Relaxed surfaces of BaAg (Cmcm)

Miller indices refer to the conventional cell with roughly a = 4.5 Å, b = 12.7 Å, c = 5.0 Å. A slab's termination, or an adsorbate's site, needn't be the most stable one. Unless it was free, the lattice is the bulk crystal's, which may come from another functional.

A (111) slab (10 Ag and 10 Ba atoms), relaxed in r2SCAN+rVV10:
20
Lattice="6.6117 0 0 -1.6313 6.5644 0 0 0 30.0286" pbc="T T F"
Ba 1.587 3.18 8.07
Ag -0.01 6.217 8.188
Ba 4.973 0.498 8.906
Ag 5.02 3.998 9.131
Ag -0.02 2.533 11.097
Ba -0.017 6.036 11.443
Ba 3.374 3.404 12.085
Ag 5.045 0.331 12.348
Ag 4.924 5.429 14.433
Ba -0.031 2.358 14.639
Ba 1.748 6.284 15.389
Ag 3.405 3.213 15.596
Ag 4.916 1.747 17.681
Ba 4.955 5.238 17.944
Ba 1.735 2.606 18.585
Ag 1.738 6.109 18.931
Ag 3.309 4.644 20.897
Ba 4.988 1.58 21.123
Ag 1.728 2.425 21.84
Ba 0.131 5.462 21.958

A (010) slab (6 Ag and 6 Ba atoms), relaxed in r2SCAN+rVV10:
12
Lattice="4.6445 0 0 0 4.9175 0 0 0 31.6063" pbc="T T F"
Ba 0 1.229 7.814
Ag 2.322 3.688 8.859
Ag 2.322 1.229 10.368
Ba 0 3.688 11.314
Ba 2.322 1.229 14.085
Ag 0 3.688 14.991
Ag 0 1.229 16.615
Ba 2.322 3.688 17.521
Ba 0 1.229 20.292
Ag 2.322 3.688 21.238
Ag 2.322 1.229 22.747
Ba 0 3.688 23.792

A (121) slab (14 Ag and 14 Ba atoms), relaxed in r2SCAN+rVV10:
28
Lattice="6.7641 0 0 -0.386 14.1028 0 0 0 25.3916" pbc="T T F"
Ba 3.947 6.868 8.217
Ag 5.431 9.862 8.309
Ba 2.05 10.71 8.27
Ag 0.521 7.786 8.791
Ag 0.708 1.89 9.65
Ba 4.052 2.625 9.698
Ba 5.47 12.967 9.732
Ag 2.082 13.766 10.115
Ag 2.382 8.244 10.878
Ba 0.687 5.153 11.022
Ag 4.096 5.949 11.501
Ba 5.703 8.975 11.47
Ag 4.282 0.319 12.311
Ba 2.307 11.387 12.562
Ba 0.882 1.099 12.83
Ag 5.672 12.167 13.08
Ba 4.25 3.511 13.921
Ag 5.857 6.537 13.891
Ba 2.502 7.333 14.37
Ag 0.807 4.242 14.514
Ag 0.722 12.823 15.277
Ba 5.901 9.861 15.694
Ag 2.481 10.596 15.741
Ba 4.097 13.622 15.66
Ag 2.668 4.7 16.601
Ba 1.139 1.776 17.122
Ag 4.523 2.624 17.083
Ba 6.006 5.618 17.175

A (131) slab (12 Ag and 12 Ba atoms), relaxed in r2SCAN+rVV10:
24
Lattice="6.7641 0 0 -1.9805 7.9983 0 0 0 29.729" pbc="T T F"
Ba 3.918 7.238 7.922
Ag 0.669 2.184 8.484
Ag 0.493 7.995 8.635
Ba 4.054 2.905 8.781
Ba 0.665 5.082 10.422
Ag 4.329 0.14 10.808
Ag 4.075 5.761 11.006
Ba 0.88 0.798 11.464
Ba 4.268 2.948 13.131
Ag -0.9 5.946 13.401
Ag 0.891 3.639 13.693
Ba 2.478 6.65 13.944
Ba 1.097 0.795 15.785
Ag 2.684 3.805 16.036
Ag 4.475 1.498 16.328
Ba -0.693 4.496 16.598
Ba 2.695 6.646 18.265
Ag 6.264 1.683 18.723
Ag -0.754 7.304 18.921
Ba 2.91 2.363 19.307
Ba -0.479 4.539 20.948
Ag 1.101 7.447 21.095
Ag 2.906 5.261 21.245
Ba 6.421 0.206 21.807

A (150) slab (14 Ag and 14 Ba atoms), relaxed in r2SCAN+rVV10:
28
Lattice="4.9175 0 0 0 13.1583 0 0 0 30.3536" pbc="T T F"
Ba 3.688 7.248 8.198
Ag 1.229 9.565 8.238
Ba 1.229 12.794 8.83
Ag 3.688 10.465 9.418
Ag 1.229 5.824 10.199
Ba 3.688 3.283 10.303
Ba 1.229 8.957 11.388
Ag 3.688 6.497 11.565
Ag 1.229 1.614 12.081
Ba 3.688 12.359 12.476
Ba 1.229 4.846 13.417
Ag 3.688 2.434 13.617
Ag 1.229 10.726 14.513
Ba 3.688 8.218 14.875
Ba 1.229 0.842 15.479
Ag 3.688 11.492 15.841
Ag 1.229 6.625 16.737
Ba 3.688 4.214 16.937
Ba 1.229 9.859 17.877
Ag 3.688 7.446 18.273
Ag 1.229 2.563 18.788
Ba 3.688 0.103 18.966
Ba 1.229 5.777 20.05
Ag 3.688 3.236 20.155
Ag 1.229 11.753 20.936
Ba 3.688 9.424 21.523
Ag 3.688 12.653 22.116
Ba 1.229 1.811 22.156

A (130) slab (10 Ag and 10 Ba atoms), relaxed in r2SCAN+rVV10:
20
Lattice="4.9175 0 0 0 9.3197 0 0 0 29.3628" pbc="T T F"
Ba 1.229 7.818 8.14
Ag 1.229 4.58 8.25
Ba 3.688 2.304 8.718
Ag 3.688 5.706 9.233
Ag 1.229 1.129 10.849
Ba 1.229 4.576 11.459
Ba 3.688 8.188 11.781
Ag 3.688 2.26 12.161
Ag 1.229 7.053 14.105
Ba 1.229 1.136 14.338
Ba 3.688 4.712 15.025
Ag 3.688 8.114 15.258
Ag 1.229 3.588 17.202
Ba 1.229 6.979 17.582
Ba 3.688 1.272 17.904
Ag 3.688 4.719 18.513
Ag 1.229 0.142 20.13
Ba 1.229 3.544 20.645
Ag 3.688 1.268 21.113
Ba 3.688 7.349 21.223

A (120) slab (14 Ag and 14 Ba atoms), relaxed in r2SCAN+rVV10:
28
Lattice="4.9175 0 0 0 15.478 0 0 0 28.6047" pbc="T T F"
Ba 1.229 7.073 8.021
Ag 1.229 3.781 8.5
Ag 3.688 5.004 9.262
Ba 3.688 1.514 9.461
Ba 1.229 12.991 9.646
Ag 1.229 9.73 10.256
Ag 3.688 11.135 11.063
Ba 3.688 7.743 11.451
Ba 1.229 4.166 11.693
Ag 1.229 0.697 11.841
Ag 3.688 2.018 12.878
Ba 3.688 14.132 13.188
Ba 1.229 10.528 13.463
Ag 1.229 7.094 13.823
Ag 3.688 8.384 14.782
Ba 3.688 4.95 15.142
Ba 1.229 1.346 15.416
Ag 1.229 13.46 15.727
Ag 3.688 14.781 16.763
Ba 3.688 11.312 16.912
Ba 1.229 7.735 17.153
Ag 1.229 4.344 17.542
Ag 3.688 5.748 18.348
Ba 3.688 2.487 18.959
Ba 1.229 13.964 19.143
Ag 1.229 10.474 19.343
Ag 3.688 11.697 20.105
Ba 3.688 8.405 20.584
